Relaxed structures: R-3m NaYS2(0001) on Fm-3m BaS(100)

12 cells of NaYS2(0001) on 8 of BaS(100), with [5-1-40] along [01-3]; the film is strained by +4.9% and −4.5% in the plane and +0.2% along its normal. The learned potential PET-MAD placed the film on the substrate, for up to three pairs of terminations. DFT then relaxed up to 6 Å on each side of the interface, with the rest of the substrate held and the rest of the film rigid, and the same atoms of each slab alone.

The interface (48 Ba, 36 Na, 120 S and 36 Y atoms), relaxed in r2SCAN+rVV10:
240
Lattice="4.517 9.034 0 -13.551 9.034 0 0 0 50.4" pbc="T T F"
S 0.002 0.002 6.621
Ba -2.255 2.259 6.615
S -4.515 4.519 6.621
S 0.002 4.519 6.621
Ba -6.772 6.776 6.615
Ba -2.255 6.776 6.615
Ba 2.262 6.776 6.615
S -9.032 9.036 6.621
S -4.515 9.036 6.621
S 0.002 9.036 6.621
Ba -11.289 11.293 6.615
Ba -6.772 11.293 6.615
Ba -2.255 11.293 6.615
S -9.032 13.553 6.621
S -4.515 13.553 6.621
Ba -6.772 15.81 6.615
S -2.257 2.264 9.747
S -6.774 6.781 9.747
S -2.257 6.781 9.747
S 2.26 6.781 9.747
S -11.291 11.298 9.747
S -6.774 11.298 9.747
S -2.257 11.298 9.747
S -6.774 15.815 9.747
Ba -4.513 4.521 9.755
Ba 0.004 4.521 9.755
Ba -13.547 9.038 9.755
Ba -9.03 9.038 9.755
Ba -4.513 9.038 9.755
Ba 0.004 9.038 9.755
Ba -9.03 13.555 9.755
Ba -4.513 13.555 9.755
S 0 0 12.963
Ba -2.259 2.259 12.963
S -4.517 4.517 12.963
S 0 4.517 12.963
Ba -6.776 6.776 12.963
Ba -2.259 6.776 12.963
Ba 2.259 6.776 12.963
S -9.034 9.034 12.963
S -4.517 9.034 12.963
S 0 9.034 12.963
Ba -11.293 11.293 12.963
Ba -6.776 11.293 12.963
Ba -2.259 11.293 12.963
S -9.034 13.551 12.963
S -4.517 13.551 12.963
Ba -6.776 15.81 12.963
Ba 0 0 16.157
S -2.259 2.259 16.157
Ba -4.517 4.517 16.157
Ba 0 4.517 16.157
S -6.776 6.776 16.157
S -2.259 6.776 16.157
S 2.259 6.776 16.157
Ba -9.034 9.034 16.157
Ba -4.517 9.034 16.157
Ba 0 9.034 16.157
S -11.293 11.293 16.157
S -6.776 11.293 16.157
S -2.259 11.293 16.157
Ba -9.034 13.551 16.157
Ba -4.517 13.551 16.157
S -6.776 15.81 16.157
Ba -2.288 2.261 19.31
S -0.021 4.534 19.252
Ba -2.351 6.822 19.327
Ba 2.31 6.771 19.312
S -4.509 9.028 19.309
S 0.028 9 19.329
Ba -11.328 11.267 19.313
S -9.013 13.522 19.301
Ba -6.759 6.816 19.435
S -9.062 9.071 19.408
Ba -6.68 11.239 19.354
Ba -2.289 11.27 19.407
Ba -6.736 15.809 19.351
S -4.534 4.521 19.474
S 4.508 9.029 19.469
S -4.492 13.555 19.467
Ba -0.07 4.532 22.215
Ba -8.939 13.464 22.29
S -2.295 2.267 22.437
Ba 0.126 8.933 22.356
S 2.271 6.599 22.498
S -2.257 6.82 22.467
Ba -9.108 9.231 22.517
S -2.149 11.216 22.547
S -6.735 11.261 22.467
S -11.385 11.432 22.488
S -6.747 15.784 22.476
S -6.867 6.875 22.585
Ba -4.582 4.638 22.704
Ba -4.479 13.417 22.705
Ba -9.046 18.04 22.785
Ba -4.599 9.074 23.446
Na -11.284 13.423 24.708
Na -1.679 2.801 24.911
Na -1.318 6.726 24.904
Na -8.134 7.271 24.921
Na -1.024 10.738 24.905
Na -7.407 15.086 24.924
S -0.109 4.676 26.133
S -0.475 0.876 26.227
S 0.195 8.532 26.166
S -6.851 9.206 26.23
S -9.823 15.235 26.213
S -3.917 3.249 26.287
S -3.561 6.959 26.277
S -10.542 7.745 26.305
S -3.2 10.697 26.324
S -10.242 11.471 26.289
S -6.484 13.001 26.288
S -7.274 5.343 26.355
Y 0.989 2.648 27.716
Y 1.342 6.474 27.668
Y -5.491 10.973 27.746
Y -2.518 4.965 27.821
Y -5.86 7.191 27.764
Y -2.154 8.715 27.809
Y -9.18 9.501 27.767
Y 1.681 10.202 27.751
Y -8.823 13.213 27.759
Y -5.077 14.713 27.838
Y -8.44 16.998 27.763
Y -1.763 12.462 27.86
S -1.405 2.933 29.229
S -0.991 6.69 29.224
S 2.722 8.195 29.232
S -11.234 13.514 29.226
S -4.799 5.186 29.324
S -8.173 7.47 29.312
S -4.451 8.948 29.312
S -11.573 9.724 29.286
S -0.644 10.435 29.293
S -7.797 11.232 29.314
S -7.447 15.001 29.311
S -4.068 12.694 29.354
Na -0.401 0.929 31.057
Na -3.789 3.188 31.057
Na -0.024 4.693 31.057
Na -7.176 5.446 31.057
Na -3.412 6.952 31.057
Na -10.564 7.705 31.057
Na 0.352 8.457 31.057
Na -6.8 9.21 31.057
Na -3.036 10.716 31.057
Na -10.188 11.469 31.057
Na -6.424 12.974 31.057
Na -9.811 15.233 31.057
S 0.948 2.687 32.825
S -2.44 4.945 32.825
S 1.324 6.451 32.825
S -5.827 7.204 32.825
S -2.063 8.709 32.825
S -9.215 9.462 32.825
S 1.701 10.215 32.825
S -5.451 10.968 32.825
S -1.687 12.473 32.825
S -8.839 13.226 32.825
S -5.075 14.732 32.825
S -8.462 16.99 32.825
Y -1.403 2.936 34.34
Y -4.79 5.195 34.34
Y -1.026 6.7 34.34
Y -8.178 7.453 34.34
Y 2.738 8.206 34.34
Y -4.414 8.959 34.34
Y -11.566 9.712 34.34
Y -0.65 10.464 34.34
Y -7.802 11.217 34.34
Y -4.038 12.723 34.34
Y -11.19 13.476 34.34
Y -7.425 14.982 34.34
S -0.369 0.927 35.854
S -3.757 3.186 35.854
S 0.007 4.691 35.854
S -7.145 5.444 35.854
S -3.381 6.95 35.854
S -10.533 7.702 35.854
S 0.384 8.455 35.854
S -6.768 9.208 35.854
S -3.004 10.714 35.854
S -10.156 11.467 35.854
S -6.392 12.972 35.854
S -9.78 15.231 35.854
Na 0.979 2.686 37.623
Na -2.408 4.944 37.623
Na 1.356 6.45 37.623
Na -5.796 7.203 37.623
Na -2.032 8.708 37.623
Na -9.184 9.461 37.623
Na 1.732 10.214 37.623
Na -5.42 10.967 37.623
Na -1.656 12.472 37.623
Na -8.808 13.225 37.623
Na -5.043 14.731 37.623
Na -8.431 16.989 37.623
S -1.396 2.92 39.407
S -4.81 5.214 39.402
S -1.046 6.72 39.402
S -8.171 7.437 39.407
S 2.718 8.225 39.402
S -4.407 8.942 39.407
S -11.585 9.731 39.402
S -0.643 10.448 39.407
S -7.821 11.236 39.402
S -4.057 12.742 39.402
S -11.183 13.459 39.407
S -7.419 14.965 39.407
Y -0.358 0.903 40.935
Y -3.753 3.205 40.888
Y 0.011 4.711 40.888
Y -7.134 5.42 40.935
Y -3.369 6.926 40.935
Y -10.529 7.722 40.888
Y 0.395 8.432 40.935
Y -6.764 9.228 40.888
Y -3 10.733 40.888
Y -10.145 11.443 40.935
Y -6.381 12.949 40.935
Y -9.776 15.251 40.888
S -2.31 4.943 42.397
S 1.454 6.449 42.397
S -9.085 9.46 42.397
S -5.321 10.966 42.397
S -1.557 12.472 42.397
S -8.333 16.989 42.397
S 1.027 2.688 42.458
S -5.749 7.205 42.458
S -1.985 8.711 42.458
S 1.779 10.216 42.458
S -8.76 13.228 42.458
S -4.996 14.733 42.458
Na -1.288 2.955 43.807
Na -8.063 7.472 43.807
Na -4.299 8.978 43.807
Na -0.535 10.484 43.807
Na -11.075 13.495 43.807
Na -7.31 15.001 43.807

The strained slab of R-3m NaYS2(0001) alone (36 Na, 72 S and 36 Y atoms), relaxed in r2SCAN+rVV10:
144
Lattice="4.517 9.034 0 -13.551 9.034 0 0 0 32" pbc="T T F"
Na -1.534 2.918 6.536
Na -8.309 7.437 6.537
Na -4.545 8.94 6.536
Na -0.78 10.446 6.536
Na -11.318 13.455 6.537
Na -7.555 14.961 6.537
S -0.506 0.93 7.95
S -3.846 3.189 7.883
S -0.083 4.694 7.882
S -7.282 5.448 7.949
S -3.519 6.952 7.949
S -10.623 7.705 7.882
S 0.247 8.459 7.949
S -6.858 9.211 7.883
S -3.094 10.716 7.882
S -9.869 15.235 7.883
S -10.292 11.469 7.951
S -6.528 12.976 7.951
Y -2.461 4.967 9.407
Y 1.304 6.472 9.404
Y -9.237 9.483 9.408
Y -5.472 10.989 9.408
Y -1.708 12.495 9.405
Y -8.483 17.012 9.406
Y 0.937 2.666 9.454
Y -5.838 7.183 9.455
Y -2.073 8.688 9.454
Y 1.69 10.194 9.455
Y -8.85 13.205 9.456
Y -5.084 14.711 9.454
S -1.421 2.956 10.936
S -4.784 5.176 10.94
S -1.019 6.681 10.939
S -8.197 7.472 10.937
S 2.745 8.187 10.939
S -4.433 8.978 10.937
S -11.559 9.693 10.939
S -0.668 10.484 10.936
S -7.795 11.198 10.941
S -4.03 12.705 10.94
S -11.208 13.495 10.936
S -7.444 15.002 10.936
Na -0.398 0.93 12.713
Na -3.785 3.189 12.713
Na -0.021 4.694 12.713
Na -7.173 5.447 12.713
Na -3.409 6.953 12.713
Na -10.561 7.706 12.713
Na 0.355 8.459 12.713
Na -6.797 9.211 12.713
Na -3.033 10.717 12.713
Na -10.184 11.47 12.713
Na -6.42 12.976 12.713
Na -9.808 15.234 12.713
S 0.951 2.688 14.482
S -2.436 4.946 14.482
S 1.328 6.452 14.482
S -5.824 7.205 14.482
S -2.06 8.71 14.482
S -9.212 9.463 14.482
S 1.704 10.216 14.482
S -5.448 10.969 14.482
S -1.684 12.475 14.482
S -8.836 13.227 14.482
S -5.071 14.733 14.482
S -8.459 16.992 14.482
Y -1.399 2.937 15.996
Y -4.787 5.196 15.996
Y -1.023 6.702 15.996
Y -8.175 7.454 15.996
Y 2.741 8.207 15.996
Y -4.411 8.96 15.996
Y -11.563 9.713 15.996
Y -0.647 10.466 15.996
Y -7.799 11.219 15.996
Y -4.034 12.724 15.996
Y -11.186 13.477 15.996
Y -7.422 14.983 15.996
S -0.366 0.928 17.511
S -3.754 3.187 17.511
S 0.01 4.692 17.511
S -7.141 5.445 17.511
S -3.377 6.951 17.511
S -10.529 7.704 17.511
S 0.387 8.457 17.511
S -6.765 9.21 17.511
S -3.001 10.715 17.511
S -10.153 11.468 17.511
S -6.389 12.974 17.511
S -9.776 15.232 17.511
Na 0.983 2.687 19.28
Na -2.405 4.945 19.28
Na 1.359 6.451 19.28
Na -5.793 7.204 19.28
Na -2.029 8.71 19.28
Na -9.181 9.462 19.28
Na 1.735 10.215 19.28
Na -5.417 10.968 19.28
Na -1.652 12.474 19.28
Na -8.804 13.227 19.28
Na -5.04 14.732 19.28
Na -8.428 16.991 19.28
S -1.393 2.921 21.063
S -4.807 5.215 21.059
S -1.042 6.721 21.059
S -8.168 7.438 21.063
S 2.722 8.226 21.059
S -4.404 8.944 21.063
S -11.582 9.732 21.059
S -0.64 10.449 21.063
S -7.818 11.238 21.059
S -4.054 12.743 21.059
S -11.18 13.461 21.063
S -7.415 14.966 21.063
Y -3.75 3.207 22.544
Y 0.014 4.712 22.544
Y -10.525 7.723 22.544
Y -6.761 9.229 22.544
Y -2.997 10.735 22.544
Y -9.773 15.252 22.544
Y -0.355 0.905 22.591
Y -7.13 5.422 22.591
Y -3.366 6.928 22.591
Y 0.398 8.433 22.591
Y -10.142 11.444 22.591
Y -6.377 12.95 22.591
S 1.03 2.689 24.114
S -2.307 4.944 24.054
S 1.458 6.45 24.054
S -5.746 7.206 24.114
S -1.981 8.712 24.114
S -9.082 9.461 24.054
S 1.783 10.218 24.114
S -5.318 10.967 24.054
S -1.554 12.473 24.054
S -8.757 13.229 24.114
S -4.993 14.735 24.114
S -8.329 16.99 24.054
Na -1.284 2.957 25.464
Na -8.06 7.474 25.464
Na -4.296 8.979 25.464
Na -0.532 10.485 25.464
Na -11.071 13.496 25.464
Na -7.307 15.002 25.464
